Relaxed structures: monolayer ZrSe3 on Pd(100)

The learned potential PET-MAD placed the sheet on the contact. DFT then relaxed the sheet and the contact's outer planes.

The sheet on a slab of the contact (Pd40Se18Zr6), relaxed in r2SCAN+rVV10:
64
Lattice="0 5.4483 0 -11.2832 0 0 0 0 30.2041" pbc="T T F"
Pd -8.462 0 7.073
Pd -5.642 0 7.073
Pd -2.821 0 7.073
Pd 0 0 7.073
Pd -8.462 2.724 7.073
Pd -5.642 2.724 7.073
Pd -2.821 2.724 7.073
Pd 0 2.724 7.073
Pd -9.873 1.362 8.972
Pd -7.052 1.362 8.972
Pd -4.231 1.362 8.972
Pd -1.41 1.362 8.972
Pd -9.873 4.086 8.972
Pd -7.052 4.086 8.972
Pd -4.231 4.086 8.972
Pd -1.41 4.086 8.972
Pd -8.462 0 10.878
Pd -5.642 0 10.878
Pd -2.821 0 10.878
Pd 0 0 10.878
Pd -8.462 2.724 10.878
Pd -5.642 2.724 10.878
Pd -2.821 2.724 10.878
Pd 0 2.724 10.878
Pd -9.873 1.362 12.791
Pd -7.052 1.362 12.791
Pd -4.231 1.362 12.791
Pd -1.41 1.362 12.791
Pd -9.873 4.086 12.791
Pd -7.052 4.086 12.791
Pd -4.231 4.086 12.791
Pd -1.41 4.086 12.791
Pd -11.252 0.001 14.72
Pd -8.492 0.005 14.72
Pd -11.253 2.709 14.721
Pd -8.493 2.713 14.721
Pd -5.688 0.009 14.777
Pd -2.777 0.009 14.78
Pd -5.688 2.716 14.777
Pd -2.778 2.716 14.78
Se -4.241 2.75 16.862
Se -4.24 5.411 16.861
Se -8.016 2.739 17.065
Se -0.47 2.74 17.063
Se -8.016 5.427 17.065
Se -0.468 5.427 17.061
Zr -6.088 1.356 18.421
Zr -2.395 1.356 18.42
Zr -9.885 1.357 18.544
Se -6.1 4.079 19.49
Se -2.385 4.079 19.49
Se -9.885 4.08 19.552
Se -7.958 1.354 20.481
Se -4.242 1.353 20.451
Se -0.527 1.354 20.482
Zr -7.989 4.077 21.484
Zr -4.243 4.077 21.473
Zr -0.497 4.077 21.485
Se -9.884 2.897 23.097
Se -6.115 2.895 23.102
Se -2.371 2.895 23.102
Se -9.885 5.251 23.104
Se -6.115 5.254 23.106
Se -2.372 5.254 23.107

The sheet on a slab of the contact (Pd48Se18Zr6), relaxed in r2SCAN+rVV10:
72
Lattice="0 5.4483 0 -11.2832 0 0 0 0 32.1382" pbc="T T F"
Pd -9.873 1.362 7.081
Pd -7.052 1.362 7.081
Pd -4.231 1.362 7.081
Pd -1.41 1.362 7.081
Pd -9.873 4.086 7.081
Pd -7.052 4.086 7.081
Pd -4.231 4.086 7.081
Pd -1.41 4.086 7.081
Pd -8.462 0 8.985
Pd -5.642 0 8.985
Pd -2.821 0 8.985
Pd 0 0 8.985
Pd -8.462 2.724 8.985
Pd -5.642 2.724 8.985
Pd -2.821 2.724 8.985
Pd 0 2.724 8.985
Pd -9.873 1.362 10.888
Pd -7.052 1.362 10.888
Pd -4.231 1.362 10.888
Pd -1.41 1.362 10.888
Pd -9.873 4.086 10.888
Pd -7.052 4.086 10.888
Pd -4.231 4.086 10.888
Pd -1.41 4.086 10.888
Pd -8.462 0 12.8
Pd -5.642 0 12.8
Pd -2.821 0 12.8
Pd 0 0 12.8
Pd -8.462 2.724 12.8
Pd -5.642 2.724 12.8
Pd -2.821 2.724 12.8
Pd 0 2.724 12.8
Pd -9.873 1.362 14.719
Pd -7.052 1.362 14.719
Pd -4.231 1.362 14.719
Pd -1.41 1.362 14.719
Pd -9.873 4.086 14.719
Pd -7.052 4.086 14.719
Pd -4.231 4.086 14.719
Pd -1.41 4.086 14.719
Pd -8.417 0.01 16.713
Pd -5.611 0.003 16.65
Pd -2.851 0.008 16.65
Pd -0.045 0.009 16.712
Pd -8.418 2.715 16.713
Pd -5.611 2.709 16.651
Pd -2.852 2.713 16.651
Pd -0.046 2.714 16.712
Se -9.876 2.753 18.787
Se -9.875 5.411 18.786
Se -6.102 2.741 18.991
Se -2.368 2.741 18.991
Se -6.101 5.428 18.989
Se -2.368 5.428 18.99
Zr -8.029 1.358 20.343
Zr -0.44 1.358 20.343
Zr -4.235 1.359 20.471
Se -8.019 4.081 21.414
Se -0.45 4.081 21.414
Se -4.235 4.081 21.478
Se -9.876 1.356 22.374
Se -6.162 1.356 22.407
Se -2.307 1.356 22.407
Zr -9.876 4.079 23.397
Zr -6.13 4.079 23.41
Zr -2.339 4.079 23.409
Se -8.005 2.899 25.027
Se -4.235 2.9 25.023
Se -0.465 2.899 25.027
Se -8.005 5.257 25.03
Se -4.235 5.255 25.027
Se -0.465 5.257 25.03
